Relaxed structures: Pm-3m RbCaF3(100) on P42/mnm MnF2(100)

3 cells of RbCaF3(100) on 4 of MnF2(100), with [011] along [001]; the film is strained by +4.8% and +2.7% in the plane and −1.1% along its normal. The learned potential PET-MAD placed the film on the substrate, for up to three pairs of terminations. DFT then relaxed up to 6 Å on each side of the interface, with the rest of the substrate held and the rest of the film rigid, and the same atoms of each slab alone.

The interface (15 Ca, 109 F, 32 Mn and 15 Rb atoms), relaxed in r2SCAN+rVV10:
171
Lattice="-6.5793 0 0 -3.2897 -9.6708 0 0 0 53.76" pbc="T T F"
F -6.579 -8.201 6.865
F -3.29 -8.201 6.865
F -6.579 -3.366 6.865
F -3.29 -3.366 6.865
Mn -8.224 -7.253 7.813
Mn -4.934 -7.253 7.813
Mn -4.934 -2.418 7.813
Mn -1.645 -2.418 7.813
F -6.579 -6.305 8.761
F -3.29 -6.305 8.761
F -6.579 -1.47 8.761
F -3.29 -1.47 8.761
F -8.224 -8.723 9.283
F -4.934 -8.723 9.283
F -4.934 -3.887 9.283
F -1.645 -3.887 9.283
Mn -6.579 -4.835 10.231
Mn -3.29 -4.835 10.231
Mn -3.29 0 10.231
Mn 0 0 10.231
F -8.224 -5.784 11.179
F -4.934 -5.784 11.179
F -4.934 -0.948 11.179
F -1.645 -0.948 11.179
F -6.579 -8.201 11.7
F -3.29 -8.201 11.7
F -6.579 -3.366 11.7
F -3.29 -3.366 11.7
Mn -8.224 -7.253 12.648
Mn -4.934 -7.253 12.648
Mn -4.934 -2.418 12.648
Mn -1.645 -2.418 12.648
F -6.579 -6.305 13.596
F -3.29 -6.305 13.596
F -6.579 -1.47 13.596
F -3.29 -1.47 13.596
F -8.224 -8.723 14.118
F -4.934 -8.723 14.118
F -4.934 -3.887 14.118
F -1.645 -3.887 14.118
Mn -6.579 -4.835 15.066
Mn -3.29 -4.835 15.066
Mn -3.29 0 15.066
Mn 0 0 15.066
F -8.224 -5.784 16.014
F -4.934 -5.784 16.014
F -4.934 -0.948 16.014
F -1.645 -0.948 16.014
F -6.579 -8.201 16.536
F -3.29 -8.201 16.536
F -6.579 -3.366 16.536
F -3.29 -3.366 16.536
Mn -8.224 -7.253 17.484
Mn -4.934 -7.253 17.484
Mn -4.934 -2.418 17.484
Mn -1.645 -2.418 17.484
F -6.579 -6.305 18.432
F -3.29 -6.305 18.432
F -6.579 -1.47 18.432
F -3.29 -1.47 18.432
F -8.224 -8.723 18.953
F -4.934 -8.723 18.953
F -4.934 -3.887 18.953
F -1.645 -3.887 18.953
Mn -6.579 -4.835 19.901
Mn -3.29 -4.835 19.901
Mn -3.29 0 19.901
Mn 0 0 19.901
F -8.224 -5.787 20.832
F -4.934 -5.792 20.837
F -4.935 -0.963 20.823
F -1.645 -0.964 20.846
F -6.595 -8.221 21.422
F -3.275 -8.221 21.422
F -6.585 -3.384 21.376
F -3.285 -3.384 21.376
Mn -8.225 -7.195 22.342
Mn -4.935 -7.22 22.339
Mn -4.935 -2.44 22.28
Mn -1.645 -2.442 22.334
F -6.572 -6.244 23.246
F -3.298 -6.244 23.246
F -6.56 -1.42 23.183
F -3.31 -1.42 23.182
F -4.935 -8.673 23.834
F -1.645 -3.858 23.837
F -4.934 -3.765 23.878
F -8.226 -8.564 23.967
Mn -6.574 -0.018 24.669
Mn -3.298 -0.016 24.667
Mn -6.538 -4.813 24.813
Mn -3.331 -4.812 24.814
F -8.224 -5.893 25.531
F -1.647 -1.031 25.5
F -4.934 -5.854 25.646
F -4.935 -1.001 25.601
F -6.55 -8.569 26.564
F -3.325 -8.569 26.564
F -6.619 -3.812 26.601
F -3.251 -3.813 26.603
Ca -8.228 -7.315 27.044
Ca -4.935 -2.559 27.274
Ca -1.648 -0.182 27.544
F -6.555 -1.359 28.284
F -3.316 -1.362 28.289
Rb -1.642 -3.534 28.89
F -8.23 -6.593 29.154
F -4.944 -3.506 29.328
F -4.94 -8.814 29.43
Rb -4.937 -6.167 29.508
Rb -8.227 -9.562 29.838
Ca -4.939 -9.543 31.516
F -6.584 -7.931 31.516
F -3.294 -7.931 31.516
Ca -8.229 -6.32 31.516
F -6.584 -4.708 31.516
F -3.294 -4.708 31.516
Ca -4.939 -3.096 31.516
F -6.584 -1.484 31.516
F -3.294 -1.484 31.516
Rb -8.229 -9.543 33.71
F -4.939 -9.543 33.71
F -8.229 -6.32 33.71
Rb -4.939 -6.32 33.71
F -4.939 -3.096 33.71
Rb -1.649 -3.096 33.71
Ca -4.939 -9.543 35.904
F -6.584 -7.931 35.904
F -3.294 -7.931 35.904
Ca -8.229 -6.32 35.904
F -6.584 -4.708 35.904
F -3.294 -4.708 35.904
Ca -4.939 -3.096 35.904
F -6.584 -1.484 35.904
F -3.294 -1.484 35.904
Rb -8.229 -9.543 38.098
F -4.939 -9.543 38.098
F -8.229 -6.32 38.098
Rb -4.939 -6.32 38.098
F -4.939 -3.096 38.098
Rb -1.649 -3.096 38.098
Ca -4.939 -9.543 40.292
F -6.584 -7.931 40.292
F -3.294 -7.931 40.292
Ca -8.229 -6.32 40.292
F -6.584 -4.708 40.292
F -3.294 -4.708 40.292
Ca -4.939 -3.096 40.292
F -6.584 -1.484 40.292
F -3.294 -1.484 40.292
Rb -8.232 -9.546 42.438
Rb -4.942 -6.323 42.438
Rb -1.652 -3.099 42.438
F -4.933 -9.538 42.482
F -8.223 -6.314 42.482
F -4.933 -3.091 42.482
F -6.585 -7.933 44.649
F -3.29 -7.933 44.648
F -6.58 -4.709 44.648
F -3.296 -4.71 44.649
F -6.585 -1.486 44.649
F -3.29 -1.486 44.648
Ca -4.939 -9.544 44.695
Ca -8.229 -6.32 44.695
Ca -4.939 -3.097 44.695
Rb -8.221 -9.542 46.575
Rb -4.931 -6.318 46.575
Rb -1.642 -3.095 46.575
F -4.939 -9.539 46.865
F -8.229 -6.316 46.865
F -4.939 -3.092 46.865

The strained slab of Pm-3m RbCaF3(100) alone (15 Ca, 45 F and 15 Rb atoms), relaxed in r2SCAN+rVV10:
75
Lattice="-6.5793 0 0 -3.2897 -9.6708 0 0 0 33.6" pbc="T T F"
Ca -4.939 -9.542 6.966
F -6.585 -7.93 6.982
F -3.295 -7.93 6.985
Ca -8.229 -6.319 6.966
F -6.585 -4.706 6.985
F -3.295 -4.707 6.982
Ca -4.939 -3.095 6.966
F -6.585 -1.483 6.982
F -3.295 -1.482 6.985
Rb -8.227 -9.539 9.05
Rb -4.937 -6.316 9.05
Rb -1.647 -3.092 9.05
F -4.941 -9.544 9.093
F -8.23 -6.321 9.093
F -4.941 -3.097 9.093
Ca -4.941 -9.543 11.289
F -6.585 -7.931 11.289
F -3.296 -7.931 11.289
Ca -8.23 -6.319 11.289
F -6.585 -4.707 11.289
F -3.296 -4.707 11.289
Ca -4.941 -3.096 11.289
F -6.585 -1.484 11.289
F -3.296 -1.484 11.289
Rb -8.23 -9.543 13.483
F -4.941 -9.543 13.483
F -8.23 -6.319 13.483
Rb -4.941 -6.319 13.483
F -4.941 -3.096 13.483
Rb -1.651 -3.096 13.483
Ca -4.941 -9.543 15.677
F -6.585 -7.931 15.677
F -3.296 -7.931 15.677
Ca -8.23 -6.319 15.677
F -6.585 -4.707 15.677
F -3.296 -4.707 15.677
Ca -4.941 -3.096 15.677
F -6.585 -1.484 15.677
F -3.296 -1.484 15.677
Rb -8.23 -9.543 17.871
F -4.941 -9.543 17.871
F -8.23 -6.319 17.871
Rb -4.941 -6.319 17.871
F -4.941 -3.096 17.871
Rb -1.651 -3.096 17.871
Ca -4.941 -9.543 20.065
F -6.585 -7.931 20.065
F -3.296 -7.931 20.065
Ca -8.23 -6.319 20.065
F -6.585 -4.707 20.065
F -3.296 -4.707 20.065
Ca -4.941 -3.096 20.065
F -6.585 -1.484 20.065
F -3.296 -1.484 20.065
Rb -8.233 -9.546 22.211
Rb -4.943 -6.322 22.211
Rb -1.654 -3.099 22.211
F -4.935 -9.538 22.255
F -8.225 -6.314 22.255
F -4.935 -3.09 22.255
F -6.587 -7.933 24.422
F -3.291 -7.932 24.422
F -6.581 -4.709 24.422
F -3.297 -4.709 24.422
F -6.587 -1.486 24.422
F -3.291 -1.485 24.422
Ca -4.941 -9.544 24.469
Ca -8.23 -6.32 24.469
Ca -4.941 -3.096 24.469
Rb -8.222 -9.542 26.348
Rb -4.933 -6.318 26.348
Rb -1.643 -3.094 26.348
F -4.94 -9.539 26.638
F -8.23 -6.315 26.638
F -4.94 -3.091 26.638

The interface (15 Ca, 109 F, 32 Mn and 15 Rb atoms), relaxed in r2SCAN+rVV10:
171
Lattice="-6.5793 0 0 -3.2897 -9.6708 0 0 0 53.76" pbc="T T F"
F -6.579 -8.201 7.094
F -3.29 -8.201 7.094
F -6.579 -3.366 7.094
F -3.29 -3.366 7.094
Mn -8.224 -7.253 8.043
Mn -4.934 -7.253 8.043
Mn -4.934 -2.418 8.043
Mn -1.645 -2.418 8.043
F -6.579 -6.305 8.991
F -3.29 -6.305 8.991
F -6.579 -1.47 8.991
F -3.29 -1.47 8.991
F -8.224 -8.723 9.512
F -4.934 -8.723 9.512
F -4.934 -3.887 9.512
F -1.645 -3.887 9.512
Mn -6.579 -4.835 10.46
Mn -3.29 -4.835 10.46
Mn -3.29 0 10.46
Mn 0 0 10.46
F -8.224 -5.784 11.408
F -4.934 -5.784 11.408
F -4.934 -0.948 11.408
F -1.645 -0.948 11.408
F -6.579 -8.201 11.93
F -3.29 -8.201 11.93
F -6.579 -3.366 11.93
F -3.29 -3.366 11.93
Mn -8.224 -7.253 12.878
Mn -4.934 -7.253 12.878
Mn -4.934 -2.418 12.878
Mn -1.645 -2.418 12.878
F -6.579 -6.305 13.826
F -3.29 -6.305 13.826
F -6.579 -1.47 13.826
F -3.29 -1.47 13.826
F -8.224 -8.723 14.348
F -4.934 -8.723 14.348
F -4.934 -3.887 14.348
F -1.645 -3.887 14.348
Mn -6.579 -4.835 15.296
Mn -3.29 -4.835 15.296
Mn -3.29 0 15.296
Mn 0 0 15.296
F -8.224 -5.784 16.244
F -4.934 -5.784 16.244
F -4.934 -0.948 16.244
F -1.645 -0.948 16.244
F -6.579 -8.201 16.765
F -3.29 -8.201 16.765
F -6.579 -3.366 16.765
F -3.29 -3.366 16.765
Mn -8.224 -7.253 17.713
Mn -4.934 -7.253 17.713
Mn -4.934 -2.418 17.713
Mn -1.645 -2.418 17.713
F -6.579 -6.305 18.662
F -3.29 -6.305 18.662
F -6.579 -1.47 18.662
F -3.29 -1.47 18.662
F -8.224 -8.723 19.183
F -4.934 -8.723 19.183
F -4.934 -3.887 19.183
F -1.645 -3.887 19.183
Mn -6.579 -4.835 20.131
Mn -3.29 -4.835 20.131
Mn -3.29 0 20.131
Mn 0 0 20.131
F -4.921 -1.003 20.984
F -1.659 -1.003 20.985
F -8.223 -5.824 21.07
F -4.936 -5.826 21.065
F -3.292 -3.417 21.63
F -3.288 -8.299 21.743
F -6.582 -8.231 21.657
F -6.583 -3.428 21.652
Mn -4.921 -2.394 22.517
Mn -1.663 -2.398 22.516
Mn -8.156 -7.226 22.605
Mn -5.002 -7.23 22.597
F -6.585 -1.284 23.178
F -3.293 -6.322 23.402
F -3.29 -1.319 23.354
F -6.575 -6.128 23.577
F -4.86 -3.733 24.09
F -1.742 -3.712 24.117
F -8.13 -8.528 24.249
F -5.033 -8.53 24.245
Mn -3.292 -9.602 24.7
Mn -3.299 -4.997 24.865
Mn -3.291 -0.185 25.123
Mn -6.585 -4.413 25.194
F -5.106 -1.108 25.546
F -1.473 -1.097 25.566
F -8.261 -5.407 25.999
F -4.891 -5.334 26.05
F -6.648 -3.423 27.035
F -3.329 -7.634 27.188
F -3.293 -0.034 27.216
Rb -3.17 -3.142 27.342
Rb -6.551 -6.984 27.482
Rb -6.543 -0.503 27.821
Ca -3.276 -6.858 29.241
F -4.947 -5.268 29.293
F -8.209 -5.23 29.265
Ca -6.55 -3.671 29.269
F -4.841 -2.067 29.351
F -1.655 -2.029 29.401
Ca -3.266 -0.346 29.428
F -8.186 -8.454 29.593
F -4.928 -8.467 29.633
Rb -6.579 -6.752 31.545
F -3.248 -6.714 31.488
F -6.555 -3.652 31.478
Rb -3.275 -3.644 31.521
F -3.349 -0.56 31.555
Rb -6.528 -0.346 31.643
F -8.208 -8.432 33.693
F -4.919 -8.432 33.693
Ca -3.274 -6.82 33.693
F -8.208 -5.208 33.693
F -4.919 -5.208 33.693
Ca -6.563 -3.596 33.693
F -4.919 -1.984 33.693
F -1.629 -1.984 33.693
Ca -3.274 -0.373 33.693
Rb -6.563 -6.82 35.887
F -3.274 -6.82 35.887
F -6.563 -3.596 35.887
Rb -3.274 -3.596 35.887
Rb -6.563 -0.373 35.887
F -3.274 -0.373 35.887
F -8.208 -8.432 38.081
F -4.919 -8.432 38.081
Ca -3.274 -6.82 38.081
F -8.208 -5.208 38.081
F -4.919 -5.208 38.081
Ca -6.563 -3.596 38.081
F -4.919 -1.984 38.081
F -1.629 -1.984 38.081
Ca -3.274 -0.373 38.081
Rb -6.563 -6.82 40.275
F -3.274 -6.82 40.275
F -6.563 -3.596 40.275
Rb -3.274 -3.596 40.275
Rb -6.563 -0.373 40.275
F -3.274 -0.373 40.275
F -8.208 -8.432 42.469
F -4.919 -8.432 42.469
Ca -3.274 -6.82 42.469
F -8.208 -5.208 42.469
F -4.919 -5.208 42.469
Ca -6.563 -3.596 42.469
F -4.919 -1.984 42.469
F -1.629 -1.984 42.469
Ca -3.274 -0.373 42.469
Rb -6.564 -6.82 44.693
F -3.268 -6.818 44.667
F -6.558 -3.595 44.667
Rb -3.274 -3.596 44.693
Rb -6.564 -0.372 44.693
F -3.268 -0.371 44.667
F -8.207 -8.432 46.789
F -4.919 -8.428 46.784
Ca -3.272 -6.82 46.795
F -8.209 -5.204 46.784
F -4.918 -5.208 46.789
Ca -6.561 -3.596 46.795
F -4.919 -1.981 46.784
F -1.628 -1.984 46.789
Ca -3.272 -0.373 46.795

The strained slab of Pm-3m RbCaF3(100) alone (15 Ca, 45 F and 15 Rb atoms), relaxed in r2SCAN+rVV10:
75
Lattice="-6.5793 0 0 -3.2897 -9.6708 0 0 0 33.6" pbc="T T F"
F -2.982 -7.118 6.992
F -6.27 -3.177 6.987
F -3.577 -0.291 7.047
Rb -6.766 -6.987 7.254
Rb -3.474 -3.331 7.261
Rb -6.421 -0.312 7.252
F -4.97 -5.183 9.033
F -8.258 -5.113 9.037
Ca -3.297 -6.763 9.113
Ca -6.588 -3.532 9.107
F -1.661 -1.929 9.139
F -4.945 -8.37 9.155
Ca -3.285 -0.311 9.204
F -8.203 -8.358 9.401
F -4.915 -1.933 9.383
F -3.367 -6.651 11.332
F -6.626 -3.631 11.329
Rb -6.53 -6.73 11.391
Rb -3.268 -3.54 11.398
Rb -6.622 -0.311 11.384
F -3.099 -0.332 11.376
F -8.213 -8.366 13.531
F -4.924 -8.366 13.531
Ca -3.279 -6.754 13.531
F -8.213 -5.142 13.531
F -4.924 -5.142 13.531
Ca -6.569 -3.531 13.531
F -4.924 -1.919 13.531
F -1.634 -1.919 13.531
Ca -3.279 -0.307 13.531
Rb -6.569 -6.754 15.726
F -3.279 -6.754 15.726
F -6.569 -3.531 15.726
Rb -3.279 -3.531 15.726
Rb -6.569 -0.307 15.726
F -3.279 -0.307 15.726
F -8.213 -8.366 17.919
F -4.924 -8.366 17.919
Ca -3.279 -6.754 17.919
F -8.213 -5.142 17.919
F -4.924 -5.142 17.919
Ca -6.569 -3.531 17.919
F -4.924 -1.919 17.919
F -1.634 -1.919 17.919
Ca -3.279 -0.307 17.919
Rb -6.569 -6.754 20.114
F -3.279 -6.754 20.114
F -6.569 -3.531 20.114
Rb -3.279 -3.531 20.114
Rb -6.569 -0.307 20.114
F -3.279 -0.307 20.114
F -8.213 -8.366 22.308
F -4.924 -8.366 22.308
Ca -3.279 -6.754 22.308
F -8.213 -5.142 22.308
F -4.924 -5.142 22.308
Ca -6.569 -3.531 22.308
F -4.924 -1.919 22.308
F -1.634 -1.919 22.308
Ca -3.279 -0.307 22.308
Rb -6.569 -6.754 24.531
F -3.273 -6.753 24.505
F -6.563 -3.529 24.505
Rb -3.28 -3.53 24.531
Rb -6.569 -0.307 24.531
F -3.273 -0.305 24.505
F -8.213 -8.366 26.628
F -4.924 -8.362 26.623
Ca -3.277 -6.754 26.634
F -8.214 -5.139 26.623
F -4.923 -5.142 26.628
Ca -6.566 -3.531 26.634
F -4.924 -1.915 26.623
F -1.633 -1.919 26.628
Ca -3.277 -0.307 26.634
